Relaxed structures: Fm-3m LiI(100) on I-4 ZnIn2Te4(100)

4 cells of LiI(100) on 1 of ZnIn2Te4(100), with [001] along [010]; the film is strained by +3.7% and +3.1% in the plane and −2.0% along its normal. The learned potential PET-MAD placed the film on the substrate, for up to three pairs of terminations. DFT then relaxed up to 6 Å on each side of the interface, with the rest of the substrate held and the rest of the film rigid, and the same atoms of each slab alone.

The interface (28 I, 16 In, 28 Li, 32 Te and 8 Zn atoms), relaxed in r2SCAN+rVV10:
112
Lattice="6.1529 0 0 0 12.3832 0 0 0 60.48" pbc="T T F"
Te 4.676 10.902 7.536
Te 1.627 7.568 7.603
In 0.036 9.179 9.107
Zn 2.68 6.663 9.696
In 3.502 11.873 9.75
Te 1.449 4.566 10.684
Te 4.843 1.67 10.815
Te 4.487 7.923 11.045
Te 1.483 10.669 11.141
Zn 0.001 0.03 12.478
In 3.058 3.113 12.474
In 6.142 6.186 12.477
Te 4.524 10.746 13.78
Te 1.766 7.829 13.917
Te 1.31 1.637 14.098
Te 4.705 4.555 14.235
In 3.076 0 15.546
Zn 3.076 6.192 15.546
In 0 9.287 15.546
Te 1.447 4.555 16.856
Te 4.843 1.637 16.993
Te 4.387 7.829 17.175
Te 1.629 10.746 17.312
Zn 0 0 18.622
In 3.076 3.096 18.622
In 0 6.192 18.622
Te 4.524 10.746 19.932
Te 1.766 7.829 20.069
Te 1.31 1.637 20.251
Te 4.705 4.555 20.388
In 3.076 0 21.699
Zn 3.076 6.192 21.699
In 0 9.287 21.699
Te 1.447 4.555 23.009
Te 4.843 1.637 23.146
Te 4.387 7.829 23.328
Te 1.629 10.746 23.465
Zn 0 0 24.775
In 3.076 3.096 24.775
In 0 6.192 24.775
Te 4.524 10.746 26.085
Te 1.766 7.829 26.222
Te 1.31 1.637 26.404
Te 4.705 4.555 26.541
In 3.069 12.363 27.845
Zn 3.086 6.236 27.859
In 0.001 9.283 27.853
Te 1.617 4.447 29.13
Te 4.738 1.692 29.276
Te 4.436 7.831 29.531
Te 1.648 10.714 29.65
Zn 0.375 0.384 30.61
In 5.837 5.648 30.621
In 3.078 2.979 31.214
Te 1.184 1.645 32.624
Te 4.259 4.988 32.715
I 1.712 10.503 35.308
I 4.743 1.193 35.377
I 1.736 4.543 35.391
I 4.824 7.659 35.37
Li 1.906 0.938 35.464
Li 5.109 4.035 35.496
Li 1.894 7.46 35.632
Li 4.897 10.495 35.627
I 1.704 1.313 38.292
Li 4.811 1.292 38.306
Li 1.764 4.443 38.289
I 4.807 4.417 38.298
Li 4.828 7.489 38.272
Li 1.719 10.622 38.277
I 1.73 7.532 38.387
I 4.794 10.62 38.384
Li 1.729 1.315 41.247
I 4.806 1.315 41.247
I 1.729 4.41 41.247
Li 4.806 4.41 41.247
Li 1.729 7.506 41.247
I 4.806 7.506 41.247
I 1.729 10.602 41.247
Li 4.806 10.602 41.247
I 1.729 1.315 44.173
Li 4.806 1.315 44.173
Li 1.729 4.41 44.173
I 4.806 4.41 44.173
I 1.729 7.506 44.173
Li 4.806 7.506 44.173
Li 1.729 10.602 44.173
I 4.806 10.602 44.173
Li 1.729 1.315 47.099
I 4.806 1.315 47.099
I 1.729 4.41 47.099
Li 4.806 4.41 47.099
Li 1.729 7.506 47.099
I 4.806 7.506 47.099
I 1.729 10.602 47.099
Li 4.806 10.602 47.099
I 1.729 1.314 49.963
I 4.806 4.41 49.963
I 1.729 7.505 49.963
I 4.806 10.601 49.963
Li 4.823 1.331 50.075
Li 1.747 4.427 50.075
Li 4.823 7.522 50.075
Li 1.747 10.618 50.075
Li 1.732 1.325 52.729
Li 4.809 4.421 52.729
Li 1.732 7.517 52.729
Li 4.809 10.612 52.729
I 4.809 1.315 52.962
I 1.732 4.411 52.962
I 4.809 7.507 52.962
I 1.732 10.602 52.962

The strained slab of Fm-3m LiI(100) alone (28 I and 28 Li atoms), relaxed in r2SCAN+rVV10:
56
Lattice="6.1529 0 0 0 12.3832 0 0 0 30.72" pbc="T T F"
I 4.807 1.321 6.57
I 1.72 4.422 6.571
I 4.803 7.507 6.568
I 1.733 10.602 6.568
Li 1.907 1.119 6.828
Li 4.988 4.207 6.828
Li 1.874 7.324 6.817
Li 4.91 10.392 6.82
Li 1.742 4.443 9.449
Li 4.822 1.306 9.457
Li 4.812 7.505 9.457
Li 1.727 10.6 9.457
I 1.722 1.322 9.573
I 4.788 4.427 9.574
I 1.722 7.519 9.572
I 4.801 10.611 9.572
Li 1.725 1.316 12.437
I 4.802 1.316 12.437
I 1.725 4.412 12.437
Li 4.802 4.412 12.437
Li 1.725 7.507 12.437
I 4.802 7.507 12.437
I 1.725 10.603 12.437
Li 4.802 10.603 12.437
I 1.725 1.316 15.363
Li 4.802 1.316 15.363
Li 1.725 4.412 15.363
I 4.802 4.412 15.363
I 1.725 7.507 15.363
Li 4.802 7.507 15.363
Li 1.725 10.603 15.363
I 4.802 10.603 15.363
Li 1.725 1.316 18.29
I 4.802 1.316 18.29
I 1.725 4.412 18.29
Li 4.802 4.412 18.29
Li 1.725 7.507 18.29
I 4.802 7.507 18.29
I 1.725 10.603 18.29
Li 4.802 10.603 18.29
I 1.726 1.315 21.154
I 4.802 4.411 21.154
I 1.726 7.506 21.154
I 4.802 10.602 21.154
Li 4.82 1.332 21.265
Li 1.743 4.428 21.265
Li 4.82 7.523 21.265
Li 1.743 10.619 21.265
Li 1.728 1.326 23.92
Li 4.805 4.422 23.92
Li 1.728 7.518 23.92
Li 4.805 10.613 23.92
I 4.805 1.316 24.152
I 1.729 4.412 24.152
I 4.805 7.508 24.152
I 1.729 10.604 24.152
